Relaxed structures from a DFT study of SiH4 adsorbed on bare Ge(111), with adatoms and rest atoms (2×2)

They can include metastable forms and reference structures, such as a clean host or a free molecule. Learned potentials proposed many of the starting structures, and made any amorphous part.

A slab (Ge75H16Si), relaxed in r2SCAN+rVV10 with the first 36 atoms held:
92
Lattice="13.8561 0 0 -6.928 11.9997 0 0 0 27" pbc="T T F"
H 0.021 0.011 5.003
H 6.934 0.01 5
H 3.463 1.998 5.003
H 10.391 2.024 5.003
H 0.006 4.01 5
H 6.949 4.011 5.003
H 3.463 6.024 5.003
H 10.391 5.998 5.003
H 0.021 8.011 5.003
H 6.934 8.01 5
H -3.465 10.024 5.003
H 3.463 9.998 5.003
Ge 0 0 6.544
Ge 6.928 0 6.544
Ge 3.464 2 6.544
Ge 10.392 2 6.544
Ge 0 4 6.544
Ge 6.928 4 6.544
Ge -3.464 6 6.544
Ge 3.464 6 6.544
Ge 0 8 6.544
Ge 6.928 8 6.544
Ge -3.464 10 6.544
Ge 3.464 10 6.544
Ge 4.619 0 7.36
Ge 11.547 0 7.36
Ge 1.155 2 7.36
Ge 8.083 2 7.36
Ge -2.309 4 7.36
Ge 4.619 4 7.36
Ge 1.155 6 7.36
Ge 8.083 6 7.36
Ge -2.309 8 7.36
Ge 4.619 8 7.36
Ge -5.773 10 7.36
Ge 1.155 10 7.36
Ge 4.702 0.006 9.795
Ge 11.551 0.006 9.838
Ge 8.046 1.935 9.795
Ge 1.12 2.074 9.794
Ge -2.228 4.007 9.795
Ge 4.624 4.006 9.838
Ge 1.118 5.935 9.795
Ge 8.047 6.074 9.795
Ge -2.306 8.007 9.838
Ge 4.702 8.005 9.795
Ge 8.046 9.934 9.795
Ge 1.119 10.074 9.795
Ge 2.311 0.001 10.236
Ge 9.239 4.002 10.238
Ge 2.312 8.002 10.235
Ge 9.258 0.004 10.729
Ge 5.768 2.02 10.732
Ge 12.697 1.992 10.728
Ge 2.331 4.004 10.729
Ge -1.161 6.02 10.729
Ge 5.769 5.99 10.731
Ge -4.598 8.004 10.732
Ge -1.159 9.99 10.731
Ge 5.767 10.019 10.729
Ge 2.328 0.023 12.62
Ge 9.249 4.026 12.622
Ge 2.32 8.019 12.618
Ge 9.079 0.015 13.229
Ge 5.869 1.868 13.234
Ge -1.065 2.155 13.227
Ge 2.149 4.015 13.229
Ge -1.061 5.869 13.23
Ge 5.864 6.154 13.234
Ge 9.077 8.015 13.234
Ge 5.865 9.867 13.229
Ge -1.064 10.155 13.233
Ge 0.111 0.01 13.758
Ge 3.423 1.928 13.774
Ge 10.347 2.102 13.761
Ge 7.04 4.01 13.774
Ge 10.352 5.927 13.777
Ge 3.418 6.101 13.767
Ge 0.111 8.01 13.767
Ge 3.421 9.925 13.767
Ge -3.509 10.101 13.77
Ge 6.938 0.009 14.486
Ge 0.006 4.01 14.482
Ge 6.933 8.011 14.487
Ge 2.31 0.011 15.202
Ge 9.249 4.004 15.205
Ge 2.317 8.011 15.199
H 4.452 11.788 15.873
H 12.496 1.806 16.611
Si 11.697 0.636 17.053
H 10.433 1.096 17.677
H 5.546 11.836 18.031

A slab (Ge75H16Si), relaxed in r2SCAN+rVV10 with the first 36 atoms held:
92
Lattice="13.8561 0 0 -6.928 11.9997 0 0 0 27" pbc="T T F"
H 0.021 0.011 5.003
H 6.934 0.01 5
H 3.463 1.998 5.003
H 10.391 2.024 5.003
H 0.006 4.01 5
H 6.949 4.011 5.003
H 3.463 6.024 5.003
H 10.391 5.998 5.003
H 0.021 8.011 5.003
H 6.934 8.01 5
H -3.465 10.024 5.003
H 3.463 9.998 5.003
Ge 0 0 6.544
Ge 6.928 0 6.544
Ge 3.464 2 6.544
Ge 10.392 2 6.544
Ge 0 4 6.544
Ge 6.928 4 6.544
Ge -3.464 6 6.544
Ge 3.464 6 6.544
Ge 0 8 6.544
Ge 6.928 8 6.544
Ge -3.464 10 6.544
Ge 3.464 10 6.544
Ge 4.619 0 7.36
Ge 11.547 0 7.36
Ge 1.155 2 7.36
Ge 8.083 2 7.36
Ge -2.309 4 7.36
Ge 4.619 4 7.36
Ge 1.155 6 7.36
Ge 8.083 6 7.36
Ge -2.309 8 7.36
Ge 4.619 8 7.36
Ge -5.773 10 7.36
Ge 1.155 10 7.36
Ge 4.701 0.006 9.794
Ge 11.55 0.005 9.838
Ge 8.046 1.935 9.795
Ge 1.119 2.073 9.795
Ge -2.227 4.005 9.794
Ge 4.623 4.006 9.838
Ge 1.118 5.934 9.794
Ge 8.047 6.073 9.795
Ge -2.305 8.005 9.838
Ge 4.701 8.005 9.796
Ge 8.045 9.934 9.794
Ge 1.119 10.073 9.795
Ge 2.312 0.001 10.235
Ge 9.239 4.002 10.238
Ge 2.31 8.001 10.238
Ge 9.258 0.004 10.732
Ge 5.767 2.019 10.731
Ge 12.696 1.989 10.729
Ge 2.33 4.004 10.729
Ge -1.16 6.018 10.728
Ge 5.768 5.99 10.731
Ge -4.599 8.004 10.728
Ge -1.16 9.99 10.728
Ge 5.767 10.019 10.731
Ge 2.317 0.03 12.617
Ge 9.248 4.022 12.622
Ge 2.323 8.024 12.622
Ge 9.076 0.016 13.233
Ge 5.866 1.868 13.233
Ge -1.067 2.155 13.23
Ge 2.148 4.016 13.229
Ge -1.062 5.868 13.227
Ge 5.862 6.154 13.234
Ge 9.077 8.017 13.227
Ge 5.867 9.868 13.233
Ge -1.068 10.154 13.228
Ge 0.11 0.012 13.768
Ge 3.421 1.929 13.774
Ge 10.346 2.103 13.769
Ge 7.038 4.011 13.771
Ge 10.351 5.93 13.768
Ge 3.416 6.102 13.768
Ge 0.107 8.011 13.763
Ge 3.421 9.928 13.776
Ge -3.512 10.104 13.758
Ge 6.931 0.006 14.486
Ge 0.005 4.008 14.483
Ge 6.936 8.009 14.485
Ge 2.316 0.006 15.199
Ge 9.246 4.014 15.204
Ge 2.308 8.008 15.203
H -2.448 8.25 15.887
H -1.274 6.24 16.567
Si -1.975 7.455 17.05
H -3.142 7.064 17.876
H -1.044 8.284 17.854

A slab (Ge75H16Si), relaxed in r2SCAN+rVV10 with the first 36 atoms held:
92
Lattice="13.8561 0 0 -6.928 11.9997 0 0 0 27" pbc="T T F"
H 0.021 0.011 5.003
H 6.934 0.01 5
H 3.463 1.998 5.003
H 10.391 2.024 5.003
H 0.006 4.01 5
H 6.949 4.011 5.003
H 3.463 6.024 5.003
H 10.391 5.998 5.003
H 0.021 8.011 5.003
H 6.934 8.01 5
H -3.465 10.024 5.003
H 3.463 9.998 5.003
Ge 0 0 6.544
Ge 6.928 0 6.544
Ge 3.464 2 6.544
Ge 10.392 2 6.544
Ge 0 4 6.544
Ge 6.928 4 6.544
Ge -3.464 6 6.544
Ge 3.464 6 6.544
Ge 0 8 6.544
Ge 6.928 8 6.544
Ge -3.464 10 6.544
Ge 3.464 10 6.544
Ge 4.619 0 7.36
Ge 11.547 0 7.36
Ge 1.155 2 7.36
Ge 8.083 2 7.36
Ge -2.309 4 7.36
Ge 4.619 4 7.36
Ge 1.155 6 7.36
Ge 8.083 6 7.36
Ge -2.309 8 7.36
Ge 4.619 8 7.36
Ge -5.773 10 7.36
Ge 1.155 10 7.36
Ge 4.701 0.006 9.795
Ge 11.55 0.007 9.838
Ge 8.045 1.935 9.795
Ge 1.119 2.073 9.796
Ge -2.227 4.005 9.795
Ge 4.622 4.005 9.838
Ge 1.118 5.934 9.794
Ge 8.047 6.073 9.795
Ge -2.306 8.006 9.838
Ge 4.701 8.005 9.795
Ge 8.045 9.935 9.794
Ge 1.119 10.074 9.795
Ge 2.311 0.002 10.238
Ge 9.239 4.002 10.238
Ge 2.31 8.002 10.235
Ge 9.258 0.004 10.731
Ge 5.767 2.019 10.732
Ge 12.696 1.99 10.731
Ge 2.33 4.004 10.731
Ge -1.161 6.019 10.728
Ge 5.768 5.989 10.729
Ge -4.6 8.004 10.729
Ge -1.16 9.99 10.728
Ge 5.767 10.02 10.729
Ge 2.323 0.024 12.622
Ge 9.252 4.021 12.622
Ge 2.331 8.022 12.618
Ge 9.077 0.015 13.233
Ge 5.869 1.868 13.233
Ge -1.065 2.154 13.234
Ge 2.149 4.015 13.233
Ge -1.059 5.869 13.228
Ge 5.864 6.154 13.23
Ge 9.076 8.015 13.227
Ge 5.868 9.868 13.229
Ge -1.064 10.152 13.228
Ge 0.112 0.009 13.769
Ge 3.423 1.927 13.776
Ge 10.347 2.101 13.771
Ge 7.04 4.011 13.769
Ge 10.352 5.93 13.769
Ge 3.42 6.101 13.768
Ge 0.115 8.011 13.758
Ge 3.425 9.927 13.774
Ge -3.508 10.098 13.763
Ge 6.933 0.006 14.486
Ge 0.005 4.011 14.485
Ge 6.933 8.008 14.484
Ge 2.318 0.003 15.203
Ge 9.246 4.015 15.204
Ge 2.313 8.009 15.199
H -2.024 8.026 15.895
H -4.355 8.017 16.565
Si -2.954 8.018 17.054
H -2.706 6.801 17.864
H -2.712 9.228 17.876
